Relaxed point defects in HfZr3O8 (P1)

Each is one defect in a periodic cell, named by the atoms that it adds and removes. Nearby atoms may have rearranged, and its site needn't be the most stable one. Unless it was free, the lattice is the bulk crystal's, which may come from another functional.

One Hf vacancy (Hf7O64Zr24, charge -4), loosely relaxed in r2SCAN:
95
Lattice="0.0025 0.0176 10.5525 -10.1232 0.0099 5.2756 -0.0261 -10.1681 5.2788" pbc="T T T"
O -1.156 -1.407 1.721
Zr -2.316 -0.004 2.623
O -4.02 -0.728 3.555
O -1.37 -3.805 4.017
O -1.389 -6.313 4.243
O -6.344 -1.267 4.253
O -1.336 -1.272 4.282
O -4.035 -3.288 4.766
Hf -5.07 -5.078 5.277
Hf -5.029 -0.007 5.301
Zr -2.292 -7.711 5.615
Zr -2.336 -2.535 5.613
Zr -7.492 -2.448 5.604
O -3.391 -5.799 6.156
O -8.31 -0.768 6.225
O -3.326 -0.692 6.167
O -6.055 -3.812 6.634
O -0.991 -3.826 6.644
O -1.059 -8.864 6.804
O -0.964 -6.336 6.833
O -0.91 -1.266 6.833
O -6.06 -6.349 6.857
O -5.929 -1.263 6.852
O -3.429 -8.337 7.382
O -8.392 -3.234 7.405
O -3.34 -3.248 7.403
Zr -7.44 -5.065 7.897
Zr -2.357 -5.103 7.897
Zr -7.446 -0.02 7.851
Zr -2.292 -0.019 7.985
Zr -0.044 -7.705 8.22
Zr -5.091 -7.632 8.25
Zr -10.126 -2.531 8.229
Zr -5.043 -2.524 8.256
O -9.194 -5.629 8.73
O -4.076 -5.779 8.799
O -9.145 -0.685 8.809
O -4.102 -0.652 8.797
O -6.449 -8.9 9.333
O -1.338 -3.894 9.326
O -6.419 -3.803 9.297
O -1.533 -1.387 9.342
O -1.406 -8.94 9.385
O -1.39 -6.407 9.48
O -6.439 -6.321 9.512
O -6.428 -1.262 9.502
O -4.086 -8.353 10.026
O -9.135 -7.954 10.011
O -4.05 -3.262 10.039
O -9.139 -3.231 10.052
Hf -10.117 -5.075 10.538
Hf -5.063 -5.06 10.55
Hf -0.026 -5.141 10.53
Hf -10.117 -0.01 10.576
Zr -2.374 -7.667 10.914
Zr -7.452 -7.603 10.903
Zr -7.432 -2.531 10.892
Zr -2.299 -2.487 10.875
O -3.388 -5.796 11.416
O -8.405 -5.699 11.415
O -8.39 -0.673 11.39
O -3.416 -0.7 11.429
O -0.954 -3.857 11.918
O -6.034 -3.797 11.909
O -6.033 -8.907 11.954
O -0.989 -8.926 11.966
O -1.006 -6.376 12.12
O -6.047 -6.325 12.149
O -6.044 -1.254 12.148
O -8.385 -8.285 12.694
O -3.393 -8.306 12.65
O -8.411 -3.261 12.651
O -3.366 -3.295 12.663
Zr -7.447 -5.06 13.207
Zr -2.36 -5.089 13.186
Zr -7.439 -0.01 13.239
Zr -5.077 -7.632 13.55
Zr -5.031 -2.523 13.518
Zr -0.024 -7.642 13.602
Zr -10.113 -2.492 13.598
O -8.977 -0.888 14.031
O -9.135 -5.826 14.066
O -4.069 -5.787 14.082
O -1.486 -8.798 14.538
O -6.37 -3.804 14.534
O -6.453 -8.882 14.609
O -6.433 -6.331 14.811
O -9.16 -8.351 15.314
O -4.087 -8.339 15.321
O -9.087 -3.379 15.301
Hf -5.099 -10.142 15.822
Zr -7.449 -7.639 16.167
O -8.453 -5.814 16.703
O -6.059 -8.882 17.217
O -8.437 -8.345 17.951

One Hf vacancy (Hf7O64Zr24, charge -3, atomic moments summing to 0.8 μB), loosely relaxed in r2SCAN:
95
Lattice="0.0025 0.0176 10.5525 -10.1232 0.0099 5.2756 -0.0261 -10.1681 5.2788" pbc="T T T"
O -1.163 -1.419 1.73
Zr -2.318 -0.008 2.625
Zr -0.015 -2.564 2.959
O -4.029 -0.728 3.556
O -1.379 -3.814 4.027
O -1.389 -6.318 4.232
O -6.359 -1.257 4.289
O -1.321 -1.279 4.285
O -4.04 -3.292 4.766
Hf -5.047 -5.094 5.277
Hf -5.025 0.002 5.301
Hf -0.001 -0.019 5.298
Zr -2.285 -7.716 5.61
Zr -7.434 -2.557 5.557
Zr -2.337 -2.546 5.619
O -3.381 -5.804 6.159
O -8.49 -0.81 6.184
O -3.357 -0.721 6.18
O -6.043 -3.816 6.628
O -0.987 -3.829 6.65
O -1.059 -8.873 6.802
O -0.958 -6.346 6.828
O -0.918 -1.265 6.843
O -6.059 -6.34 6.863
O -6.034 -1.257 6.871
O -3.428 -8.343 7.374
O -3.346 -3.256 7.404
O -8.375 -3.164 7.379
Zr -7.43 -5.053 7.908
Zr -2.353 -5.109 7.897
Zr -2.295 -0.02 7.984
Zr -0.039 -7.712 8.214
Zr -5.085 -7.624 8.244
Zr -5.037 -2.508 8.258
O -9.194 -5.599 8.719
O -4.071 -5.785 8.802
O -9.118 -0.687 8.752
O -4.113 -0.65 8.79
O -6.456 -8.89 9.327
O -1.329 -3.893 9.328
O -6.415 -3.785 9.292
O -1.533 -1.388 9.345
O -1.4 -8.944 9.379
O -1.389 -6.41 9.471
O -6.441 -6.305 9.506
O -6.425 -1.243 9.533
O -4.088 -8.36 10.024
O -9.143 -7.918 10.019
O -4.051 -3.257 10.034
O -9.136 -3.225 10.047
Hf -0.028 -5.152 10.524
Hf -10.121 -5.077 10.537
Hf -5.055 -5.049 10.548
Zr -2.372 -7.666 10.903
Zr -7.443 -7.582 10.898
Zr -7.432 -2.534 10.905
Zr -2.296 -2.494 10.877
O -3.386 -5.797 11.415
O -8.401 -5.682 11.416
O -8.414 -0.682 11.409
O -3.412 -0.704 11.429
O -6.041 -8.913 11.949
O -0.944 -3.864 11.923
O -6.03 -3.795 11.916
O -0.991 -8.934 11.954
O -1.003 -6.382 12.108
O -6.046 -6.323 12.148
O -6.047 -1.246 12.168
O -3.389 -8.309 12.644
O -8.381 -8.305 12.68
O -3.364 -3.296 12.662
O -8.408 -3.248 12.661
Zr -7.42 -10.149 13.204
Zr -7.45 -5.062 13.204
Zr -2.354 -5.094 13.18
Zr -7.433 0.004 13.231
Zr -5.06 -7.618 13.538
Zr -5.017 -2.522 13.519
Zr -0.031 -7.636 13.593
Zr -10.118 -2.495 13.602
O -9.124 -5.845 14.068
O -4.066 -5.783 14.078
O -8.95 -0.887 14.097
O -1.479 -8.804 14.532
O -6.382 -3.796 14.55
O -6.451 -8.88 14.592
O -6.425 -6.331 14.811
O -9.145 -8.369 15.306
O -4.085 -8.338 15.315
O -9.076 -3.401 15.291
Hf -5.085 -10.134 15.839
Zr -7.458 -7.617 16.172
O -8.444 -5.792 16.707
O -6.067 -8.869 17.204
O -8.442 -8.336 17.955

One Zr vacancy (Hf8O64Zr23, charge -4), loosely relaxed in r2SCAN:
95
Lattice="0.0025 0.0176 10.5525 -10.1232 0.0099 5.2756 -0.0261 -10.1681 5.2788" pbc="T T T"
Hf -0.012 -0.002 0.015
O -0.959 -1.319 1.601
Zr -0.016 -2.613 2.999
O -4.046 -0.704 3.527
O -1.386 -3.884 4.068
O -1.4 -6.395 4.157
O -6.416 -1.253 4.248
O -1.337 -1.349 4.224
O -4.071 -3.272 4.771
Hf -0.05 -5.156 5.306
Zr -2.33 -7.628 5.635
Zr -2.353 -2.561 5.634
Zr -7.433 -2.512 5.635
O -3.459 -5.803 6.177
O -8.432 -0.686 6.15
O -3.378 -0.716 6.153
O -1.166 -9.038 6.526
O -1.054 -6.31 6.714
O -6.046 -3.815 6.658
O -0.947 -3.806 6.683
O -6.07 -6.338 6.85
O -0.995 -1.273 6.873
O -6.063 -1.248 6.882
O -3.396 -8.329 7.406
O -8.408 -3.271 7.407
O -3.344 -3.253 7.403
Zr -2.313 -10.123 7.937
Zr -2.284 -5.172 7.916
Zr -7.445 -5.111 7.915
Zr -2.33 0.006 7.915
Zr -5.054 -2.53 8.247
Zr -5.085 -7.611 8.258
O -9.158 -5.788 8.802
O -4.08 -5.784 8.803
O -9.09 -0.82 8.821
O -4.027 -0.713 8.802
O -6.445 -8.905 9.32
O -6.426 -3.807 9.287
O -1.386 -3.772 9.31
O -1.526 -9.026 9.469
O -6.45 -6.334 9.492
O -1.363 -1.243 9.528
O -1.466 -6.258 9.557
O -6.37 -1.254 9.562
O -9.167 -8.346 10.034
O -4.11 -8.319 10.038
O -4.065 -3.273 10.041
O -9.13 -3.307 10.055
Hf -5.073 -10.148 10.547
Hf -5.083 -5.089 10.537
Hf -0.036 -5.092 10.49
Zr -2.304 -7.649 10.813
Zr -7.439 -2.513 10.874
Zr -2.36 -2.538 10.898
Zr -7.474 -7.637 10.958
O -8.42 -5.738 11.405
O -3.398 -0.756 11.446
O -3.424 -5.774 11.457
O -8.448 -0.725 11.456
O -5.946 -8.896 11.938
O -6.033 -3.794 11.917
O -0.996 -3.847 11.949
O -0.918 -8.907 11.959
O -0.993 -6.371 12.103
O -6.038 -6.344 12.113
O -6.039 -1.24 12.158
O -8.297 -8.354 12.621
O -3.308 -8.309 12.658
O -3.342 -3.246 12.695
O -8.349 -3.137 12.694
Zr -7.519 -10.061 13.206
Zr -7.46 -5.06 13.182
Zr -2.372 -5.128 13.167
Zr -7.423 0.013 13.19
Zr -5.041 -7.625 13.499
Zr -10.096 -2.541 13.546
Zr -5.047 -2.512 13.528
O -4.083 -5.774 14.096
O -9.142 -5.364 14.089
O -9.129 -0.66 14.068
O -1.35 -8.902 14.534
O -6.357 -8.892 14.569
O -6.432 -3.779 14.589
O -6.449 -6.332 14.766
O -4.034 -8.367 15.288
O -8.998 -8.534 15.365
O -9.192 -3.094 15.4
Hf -10.14 -10.128 15.766
Hf -5.059 -10.148 15.836
Hf -5.094 -5.073 15.831
Zr -7.462 -7.633 16.117
O -8.479 -5.804 16.7
O -6.051 -8.892 17.195
O -8.366 -8.285 17.993
Zr -10.125 -7.631 18.779

One Zr vacancy (Hf8O64Zr23, charge -3, atomic moments summing to 0.9 μB), loosely relaxed in r2SCAN:
95
Lattice="0.0025 0.0176 10.5525 -10.1232 0.0099 5.2756 -0.0261 -10.1681 5.2788" pbc="T T T"
O -0.952 -1.329 1.595
Zr -0.027 -2.625 3
O -4.056 -0.695 3.541
O -1.389 -3.888 4.073
O -1.4 -6.398 4.162
O -1.332 -1.351 4.223
O -6.416 -1.241 4.252
O -4.071 -3.277 4.768
Hf -0.06 -5.156 5.306
Zr -2.324 -7.641 5.637
Zr -2.354 -2.565 5.636
Zr -7.439 -2.503 5.622
O -3.459 -5.818 6.182
O -3.395 -0.728 6.157
O -8.422 -0.645 6.19
O -1.136 -9.042 6.544
O -6.05 -3.804 6.649
O -1.044 -6.322 6.714
O -0.945 -3.813 6.686
O -6.08 -6.332 6.848
O -0.995 -1.274 6.871
O -6.05 -1.246 6.89
O -3.381 -8.337 7.413
O -3.338 -3.271 7.4
O -8.403 -3.25 7.408
Zr -2.309 -10.133 7.936
Zr -2.273 -5.186 7.919
Zr -7.453 -5.091 7.896
Zr -2.339 -0.003 7.917
Zr -7.436 -0.04 7.998
Zr -5.067 -7.607 8.231
Zr -5.029 -2.556 8.248
O -9.14 -5.811 8.811
O -4.071 -5.789 8.807
O -9.1 -0.811 8.816
O -4.033 -0.729 8.811
O -6.451 -8.887 9.284
O -6.422 -3.81 9.286
O -1.397 -3.779 9.319
O -1.545 -9.03 9.478
O -6.435 -6.316 9.472
O -6.389 -1.258 9.543
O -1.37 -1.254 9.52
O -1.454 -6.273 9.559
O -9.129 -3.313 10.047
O -4.069 -3.265 10.047
O -9.165 -8.343 10.091
O -4.143 -8.316 10.059
Hf -5.07 -10.137 10.533
Hf -0.032 -10.132 10.503
Hf -5.065 -5.08 10.544
Hf -0.043 -5.093 10.492
Hf -0.016 -0.014 10.566
Zr -7.447 -7.563 10.812
Zr -2.316 -7.646 10.817
Zr -7.444 -2.524 10.881
Zr -2.355 -2.543 10.901
O -8.418 -5.746 11.399
O -8.446 -0.716 11.44
O -3.411 -5.771 11.458
O -3.385 -0.748 11.453
O -6.089 -8.862 11.925
O -6.034 -3.793 11.922
O -0.94 -8.907 11.962
O -0.993 -3.857 11.958
O -1.001 -6.383 12.117
O -6.025 -6.33 12.089
O -6.032 -1.239 12.144
O -3.363 -8.342 12.649
O -8.085 -8.254 12.716
O -3.343 -3.245 12.697
O -8.342 -3.121 12.692
Zr -7.455 -5.051 13.179
Zr -2.376 -5.128 13.173
Zr -7.428 0.006 13.173
Zr -5.06 -7.609 13.505
Zr -10.099 -2.554 13.549
Zr -5.05 -2.514 13.528
O -4.092 -5.781 14.096
O -9.167 -5.304 14.061
O -9.123 -0.66 14.078
O -1.348 -8.908 14.541
O -6.35 -8.918 14.568
O -6.438 -3.775 14.589
O -6.463 -6.336 14.763
O -9.006 -8.526 15.327
O -4.037 -8.364 15.293
O -9.203 -3.072 15.414
Hf -5.049 -10.147 15.84
Hf -5.091 -5.072 15.833
Zr -7.473 -7.64 16.118
O -8.484 -5.8 16.687
O -6.053 -8.884 17.187
O -8.389 -8.295 17.986
Zr -10.139 -7.634 18.779

One interstitial O atom (Hf8O65Zr24, charge -3, atomic moments summing to 0.7 μB), loosely relaxed in r2SCAN:
97
Lattice="0.0025 0.0176 10.5525 -10.1232 0.0099 5.2756 -0.0261 -10.1681 5.2788" pbc="T T T"
O -0.98 -1.229 1.661
O -4.06 -0.714 3.545
O -1.368 -3.813 4.045
O -1.374 -6.346 4.204
O -6.408 -1.32 4.247
O -1.353 -1.252 4.272
O -4.044 -3.265 4.774
Hf -5.01 -5.081 5.31
Hf -0.027 -5.069 5.264
Hf -5.079 -0.015 5.282
Zr -2.42 -7.618 5.551
Zr -7.388 -2.655 5.612
Zr -2.344 -2.523 5.64
O -8.423 -0.986 6.13
O -3.346 -5.776 6.183
O -3.38 -0.709 6.172
O -1.221 -8.92 6.527
O -5.997 -3.869 6.7
O -0.964 -3.801 6.682
O -0.944 -6.336 6.807
O -6.014 -1.317 6.847
O -6.037 -6.378 6.899
O -0.979 -1.239 6.898
O -3.419 -8.292 7.399
O -8.388 -3.326 7.431
O -3.327 -3.261 7.413
Zr -2.38 -10.104 7.933
Zr -2.304 -5.117 7.942
Zr -7.435 -0.086 7.858
Zr -7.417 -5.146 7.955
Zr -5.114 -7.655 8.3
Zr -5.035 -2.571 8.277
Zr -10.1 -2.541 8.254
O -9.162 -5.77 8.781
O -4.048 -5.81 8.823
O -4.036 -0.733 8.821
O -9.056 -0.828 8.888
O -6.423 -8.964 9.323
O -1.302 -8.887 9.254
O -6.404 -3.846 9.319
O -1.384 -3.78 9.336
O -6.456 -6.377 9.535
O -1.341 -6.344 9.49
O -6.392 -1.32 9.53
O -1.324 -1.212 9.581
O -9.146 -8.289 9.949
O -4.046 -8.401 10.042
O -9.157 -3.244 10.049
O -4.043 -3.254 10.053
Hf -5.054 -5.089 10.544
Hf -0.014 -5.056 10.564
Hf -5.078 -0.026 10.557
Hf -10.013 -10.043 10.686
Zr -2.351 -7.615 10.853
Zr -7.45 -2.559 10.911
Zr -2.338 -2.483 10.903
Zr -7.556 -7.535 11.097
O -8.365 -5.493 11.329
O -3.299 -5.738 11.39
O -8.437 -0.677 11.448
O -3.41 -0.723 11.464
O -0.992 -8.886 11.893
O -6.026 -3.793 11.945
O -0.965 -3.776 11.945
O -6.081 -8.936 11.984
O -5.825 -6.278 12.058
O -0.969 -6.33 12.112
O -6.047 -1.257 12.146
O -8.931 -9.054 12.331
O -3.379 -8.302 12.66
O -3.337 -3.239 12.694
O -8.37 -3.123 12.733
O -7.764 -7.192 13.137
Zr -2.377 -10.133 13.223
Zr -7.398 -5.127 13.179
Zr -2.362 -5.088 13.184
Zr -7.415 -0.003 13.215
Zr -9.87 -7.512 13.432
Zr -5.166 -7.635 13.518
Zr -5.05 -2.534 13.525
Zr -10.1 -2.492 13.587
O -4.01 -5.806 14.114
O -9.239 -5.523 14.061
O -9.109 -0.643 14.125
O -1.362 -8.86 14.521
O -6.458 -8.973 14.614
O -6.378 -3.854 14.591
O -6.294 -6.341 14.905
O -9.083 -8.368 15.275
O -4.086 -8.407 15.28
O -9.133 -3.248 15.347
Hf -10.133 -10.139 15.796
Zr -7.394 -7.64 16.146
O -8.428 -5.792 16.678
O -6.038 -8.909 17.217
O -8.394 -8.309 17.924
Zr -10.117 -7.61 18.778

One interstitial Hf atom (Hf9O64Zr24, charge +4), loosely relaxed in r2SCAN:
97
Lattice="0.0025 0.0176 10.5525 -10.1232 0.0099 5.2756 -0.0261 -10.1681 5.2788" pbc="T T T"
O -1.152 -1.323 1.88
Zr -0.044 -2.706 3.127
O -4.087 -0.902 3.622
O -1.4 -3.872 4.17
O -6.435 -1.244 4.236
O -1.234 -6.351 4.27
O -1.278 -1.274 4.362
O -4.023 -3.385 4.742
Hf -5.09 -0.037 5.262
Hf -0.02 -5.103 5.418
Hf -5.093 -5.044 5.355
Zr -2.478 -7.475 5.506
Zr -7.501 -2.489 5.577
Zr -2.349 -2.546 5.64
O -1.103 -9.051 5.991
O -8.624 -0.61 5.969
O -3.489 -0.86 6.177
O -3.492 -5.826 6.336
O -6.074 -3.765 6.673
O -0.985 -3.84 6.761
O -6.094 -1.256 6.84
O -1.087 -6.383 6.915
O -6.103 -6.294 6.914
O -0.965 -1.218 6.899
O -3.392 -8.311 7.264
O -3.358 -3.337 7.417
O -8.444 -3.221 7.389
Zr -2.699 -10.055 8.024
Zr -2.391 -5.097 8.005
Zr -7.365 -4.948 7.959
Zr -7.133 0.011 8.019
Zr -5.071 -7.587 8.228
Zr -4.989 -2.513 8.248
Zr -0.044 -2.591 8.254
O -0.925 -9.024 8.661
O -8.99 -0.788 8.735
O -4.034 -0.731 8.789
O -9.016 -5.575 9.009
O -3.895 -6.034 9.092
O -6.355 -8.866 9.287
O -6.382 -3.754 9.342
O -1.4 -3.819 9.416
O -1.248 -6.352 9.546
O -6.354 -1.234 9.525
O -1.343 -1.187 9.491
O -6.401 -6.299 9.562
O -3.833 -8.692 9.74
O -9.003 -8.168 9.842
O -4.016 -3.29 10.039
O -9.136 -3.276 10.131
Hf -4.976 0 10.538
Hf -5.085 -4.999 10.604
Hf -0.058 -5.004 10.681
Zr -2.586 -7.428 10.788
Zr -7.385 -7.599 10.889
Zr -7.44 -2.482 10.909
Zr -2.341 -2.467 10.936
O -1.368 -8.945 11.324
O -8.365 -0.67 11.343
O -3.399 -0.725 11.517
O -3.547 -5.781 11.639
O -8.653 -6.05 11.79
O -6.08 -8.891 11.918
O -6.062 -3.796 11.977
O -1.141 -6.289 12.134
O -0.983 -3.777 12.058
O -5.982 -1.263 12.12
O -6.102 -6.318 12.166
Hf -9.982 -10.002 12.505
O -3.527 -8.346 12.475
O -8.522 -8.525 12.653
O -8.439 -3.309 12.654
O -3.379 -3.292 12.671
Zr -2.466 -10.085 12.991
Zr -7.276 0.006 13.109
Zr -7.36 -4.995 13.238
Zr -2.418 -5.05 13.281
Zr -5.031 -7.555 13.54
Zr -9.861 -7.178 13.549
Zr -5.06 -2.579 13.557
O -1.087 -8.759 13.826
O -8.934 -0.886 13.885
O -3.922 -5.965 14.326
O -8.963 -5.618 14.378
O -6.348 -8.839 14.591
O -6.44 -3.772 14.65
O -6.398 -6.296 14.842
O -3.909 -8.511 15.152
O -9.057 -8.289 15.261
O -9.179 -3.232 15.362
Hf -10.12 -10.096 15.803
Zr -7.42 -7.603 16.19
O -8.668 -5.973 17.029
O -5.986 -8.854 17.173
O -8.447 -8.457 17.866
Zr -9.846 -7.174 18.605
Hf -10.092 -9.866 20.235

One interstitial Hf atom (Hf9O64Zr24, charge +3, atomic moments summing to 0.8 μB), loosely relaxed in r2SCAN:
97
Lattice="0.0025 0.0176 10.5525 -10.1232 0.0099 5.2756 -0.0261 -10.1681 5.2788" pbc="T T T"
O -1.076 -1.326 1.811
Zr -0.044 -2.712 3.104
O -4.081 -0.866 3.584
O -1.412 -3.864 4.145
O -6.435 -1.25 4.22
O -1.278 -6.355 4.272
O -1.304 -1.254 4.324
O -4.041 -3.351 4.747
Hf -5.094 -5.054 5.333
Hf -5.073 -0.04 5.251
Hf -0.029 -5.108 5.396
Zr -2.445 -7.526 5.537
Zr -7.487 -2.49 5.578
Zr -2.36 -2.54 5.624
O -8.584 -0.588 6.032
O -1.104 -9.058 6.107
O -3.445 -0.817 6.16
O -3.462 -5.819 6.275
O -6.089 -3.785 6.66
O -0.99 -3.831 6.736
O -6.057 -1.274 6.8
O -1.076 -6.373 6.921
O -6.089 -6.309 6.898
O -0.946 -1.223 6.878
O -3.399 -8.319 7.284
O -3.365 -3.316 7.398
O -8.447 -3.237 7.383
Zr -7.378 -4.985 7.943
Zr -7.187 0.006 7.948
Zr -2.636 -10.092 7.957
Zr -2.401 -5.078 7.986
Zr -5.076 -7.606 8.23
Zr -0.027 -2.59 8.243
Zr -5.009 -2.508 8.243
O -1.001 -8.966 8.75
O -4.045 -0.718 8.77
O -8.994 -0.856 8.854
O -3.939 -5.985 9.014
O -9.057 -5.606 8.963
O -6.374 -8.876 9.292
O -6.389 -3.77 9.321
O -1.39 -3.805 9.39
O -6.42 -6.307 9.546
O -6.361 -1.248 9.509
O -1.369 -1.19 9.461
O -1.264 -6.318 9.565
O -3.879 -8.629 9.802
O -9.015 -8.199 9.868
O -4.015 -3.294 10.019
O -9.137 -3.304 10.122
Hf -5.008 -0.001 10.517
Hf -5.084 -5.012 10.58
Hf -0.043 -5.002 10.686
Zr -2.546 -7.461 10.805
Zr -7.382 -7.607 10.89
Zr -7.44 -2.49 10.884
Zr -2.34 -2.481 10.92
O -1.302 -8.924 11.433
O -8.373 -0.689 11.386
O -3.397 -0.733 11.463
O -3.503 -5.767 11.567
O -8.62 -5.987 11.715
O -6.025 -8.882 11.906
O -6.061 -3.798 11.952
O -0.999 -3.79 12.041
O -6.08 -6.32 12.147
O -5.987 -1.265 12.109
O -1.12 -6.294 12.152
O -3.466 -8.306 12.539
Hf -9.91 -9.958 12.695
O -8.459 -8.433 12.683
O -8.424 -3.287 12.659
O -3.377 -3.278 12.664
Zr -2.438 -10.089 13.031
Zr -7.294 -0.005 13.121
Zr -7.358 -5.01 13.215
Zr -2.425 -5.064 13.267
Zr -5.052 -7.579 13.536
Zr -5.062 -2.573 13.541
Zr -9.889 -7.182 13.577
O -8.96 -0.864 13.923
O -1.092 -8.797 13.956
O -4 -5.896 14.24
O -8.978 -5.589 14.348
O -6.38 -8.85 14.592
O -6.44 -3.774 14.631
O -6.419 -6.302 14.832
O -3.938 -8.477 15.179
O -9.074 -8.315 15.276
O -9.184 -3.211 15.368
Hf -10.125 -10.132 15.863
Zr -7.418 -7.622 16.175
O -8.65 -5.975 16.991
O -5.995 -8.869 17.179
O -8.434 -8.453 17.872
Zr -9.878 -7.246 18.622
Hf -10.092 -9.925 20.399

One interstitial Zr atom (Hf8O64Zr25, charge +4), loosely relaxed in r2SCAN:
97
Lattice="0.0025 0.0176 10.5525 -10.1232 0.0099 5.2756 -0.0261 -10.1681 5.2788" pbc="T T T"
O -1.172 -1.337 1.89
Zr -0.043 -2.709 3.135
O -4.079 -0.908 3.623
O -1.402 -3.876 4.173
O -6.428 -1.247 4.232
O -1.229 -6.353 4.265
O -1.267 -1.281 4.368
O -4.021 -3.388 4.741
Hf -5.088 -0.039 5.26
Hf -0.02 -5.105 5.421
Hf -5.095 -5.042 5.354
Zr -2.5 -7.455 5.495
Zr -7.493 -2.492 5.577
Zr -2.346 -2.547 5.641
O -1.13 -9.043 5.974
O -8.588 -0.608 5.962
O -3.487 -0.862 6.174
O -3.497 -5.813 6.346
O -6.07 -3.767 6.675
O -0.982 -3.841 6.765
O -6.085 -1.258 6.839
O -1.091 -6.385 6.913
O -6.105 -6.294 6.914
O -0.965 -1.217 6.907
O -3.405 -8.304 7.253
O -3.354 -3.332 7.421
O -8.44 -3.216 7.391
Zr -2.708 -10.041 8.02
Zr -2.389 -5.095 8.01
Zr -7.365 -4.944 7.959
Zr -7.133 0.007 8.016
Zr -5.077 -7.585 8.23
Zr -4.989 -2.516 8.25
Zr -0.042 -2.588 8.257
O -0.935 -9.017 8.663
O -8.984 -0.792 8.743
O -4.033 -0.737 8.79
O -9.021 -5.563 9.003
O -3.895 -6.036 9.097
O -6.358 -8.867 9.289
O -6.382 -3.755 9.344
O -1.397 -3.814 9.419
O -1.249 -6.347 9.546
O -6.353 -1.235 9.525
O -1.339 -1.182 9.501
O -6.403 -6.298 9.562
O -3.831 -8.696 9.731
O -9.01 -8.157 9.848
O -4.014 -3.297 10.04
O -9.137 -3.278 10.138
Hf -4.977 -0.002 10.537
Hf -5.086 -5.001 10.607
Hf -0.057 -5.001 10.681
Zr -2.586 -7.432 10.785
Zr -7.385 -7.6 10.894
Zr -7.439 -2.482 10.91
Zr -2.343 -2.469 10.939
O -1.374 -8.95 11.318
O -8.366 -0.67 11.348
O -3.403 -0.727 11.518
O -3.553 -5.793 11.647
O -8.652 -6.042 11.788
O -6.076 -8.894 11.918
O -6.063 -3.798 11.976
O -1.141 -6.292 12.13
O -0.981 -3.78 12.063
O -5.981 -1.264 12.119
O -6.105 -6.319 12.168
Zr -9.984 -10.008 12.481
O -3.532 -8.352 12.468
O -8.505 -8.508 12.661
O -8.435 -3.302 12.661
O -3.382 -3.304 12.668
Zr -2.473 -10.086 12.987
Zr -7.274 0.005 13.108
Zr -7.361 -4.994 13.237
Zr -2.417 -5.054 13.28
Zr -5.031 -7.558 13.538
Zr -9.863 -7.18 13.549
Zr -5.059 -2.582 13.555
O -1.086 -8.754 13.808
O -8.933 -0.88 13.891
O -3.904 -5.986 14.344
O -8.962 -5.62 14.378
O -6.349 -8.84 14.59
O -6.437 -3.773 14.65
O -6.394 -6.297 14.84
O -3.908 -8.521 15.142
O -9.06 -8.288 15.263
O -9.176 -3.231 15.365
Hf -10.118 -10.096 15.803
Zr -7.421 -7.602 16.188
O -8.667 -5.971 17.028
O -5.99 -8.855 17.171
O -8.446 -8.455 17.87
Zr -9.842 -7.165 18.601
Hf -10.099 -9.851 20.218

One interstitial Zr atom (Hf8O64Zr25, charge +3, atomic moments summing to 0.8 μB), loosely relaxed in r2SCAN:
97
Lattice="0.0025 0.0176 10.5525 -10.1232 0.0099 5.2756 -0.0261 -10.1681 5.2788" pbc="T T T"
O -0.959 -1.262 1.675
O -4.046 -0.829 3.568
O -1.412 -3.813 4.071
O -1.376 -6.327 4.217
O -6.437 -1.24 4.245
O -1.116 -1.146 4.247
O -4.051 -3.293 4.748
Hf -5.042 -0.006 5.245
Hf -5.093 -5.068 5.291
Hf -0.055 -5.113 5.306
Zr -2.396 -7.593 5.526
Zr -7.439 -2.527 5.598
Zr -2.358 -2.488 5.579
O -3.351 -0.696 6.114
O -3.437 -5.788 6.16
O -8.568 -0.589 6.259
O -1.02 -8.931 6.424
O -6.065 -3.809 6.654
O -0.98 -3.783 6.654
O -6.089 -6.339 6.849
O -6.007 -1.278 6.805
O -1.115 -6.297 6.854
O -0.974 -1.214 6.903
O -3.435 -8.299 7.268
O -8.448 -3.333 7.333
O -3.333 -3.215 7.344
Zr -2.605 -10.033 7.916
Zr -7.428 -5.087 7.917
Zr -2.438 -5.012 7.925
Zr -7.153 -0.019 7.946
Zr -5.106 -7.59 8.219
Zr -5.028 -2.56 8.25
Zr -10.109 -2.722 8.316
O -4.06 -5.841 8.834
O -4.055 -0.708 8.769
O -9.113 -5.796 8.875
O -8.784 -1.056 8.934
O -1.226 -8.778 9.053
O -6.391 -8.884 9.289
O -6.408 -3.807 9.288
O -1.365 -3.779 9.327
O -6.458 -6.341 9.526
O -1.285 -6.251 9.523
O -6.299 -1.264 9.529
O -1.39 -1.227 9.476
O -3.935 -8.504 9.856
O -9.068 -8.37 9.897
O -9.084 -3.433 10.043
O -4.012 -3.308 9.984
Hf -5.08 -5.064 10.541
Hf -0.013 -4.988 10.651
Zr -2.378 -7.561 10.79
Zr -7.431 -2.52 10.837
Zr -7.446 -7.647 10.868
Zr -2.359 -2.502 10.886
O -3.427 -5.816 11.425
O -3.367 -0.699 11.428
O -8.387 -0.764 11.473
O -8.664 -6.012 11.67
O -1.04 -8.812 11.819
O -6.036 -8.885 11.899
O -6.051 -3.802 11.909
O -1.011 -3.769 11.981
O -6.091 -6.327 12.091
O -1.04 -6.275 12.129
O -5.997 -1.249 12.133
O -3.392 -8.299 12.562
O -8.409 -3.276 12.629
O -3.386 -3.263 12.63
O -8.489 -8.423 12.681
Zr -2.44 -10.116 13.158
Zr -9.959 -9.942 13.165
Zr -2.421 -5.067 13.187
Zr -7.346 -5.017 13.174
Zr -7.337 -0.003 13.181
Zr -5.036 -7.569 13.488
Zr -9.964 -7.125 13.451
Zr -10.123 -2.569 13.505
Zr -5.06 -2.554 13.526
O -9.046 -0.772 14.025
O -4.092 -5.783 14.089
O -9.025 -5.586 14.238
O -1.303 -8.839 14.399
O -6.36 -8.868 14.562
O -6.443 -3.775 14.6
O -6.443 -6.322 14.775
O -9.046 -8.501 15.167
O -3.999 -8.4 15.199
O -9.156 -3.176 15.341
Hf -5.044 -10.141 15.824
Hf -10.076 -10.127 16.081
Zr -7.445 -7.628 16.128
O -8.539 -5.905 16.795
O -6.056 -8.876 17.179
O -8.495 -8.45 17.83
Zr -10.086 -7.51 18.698
Hf -10.136 -10.102 20.784
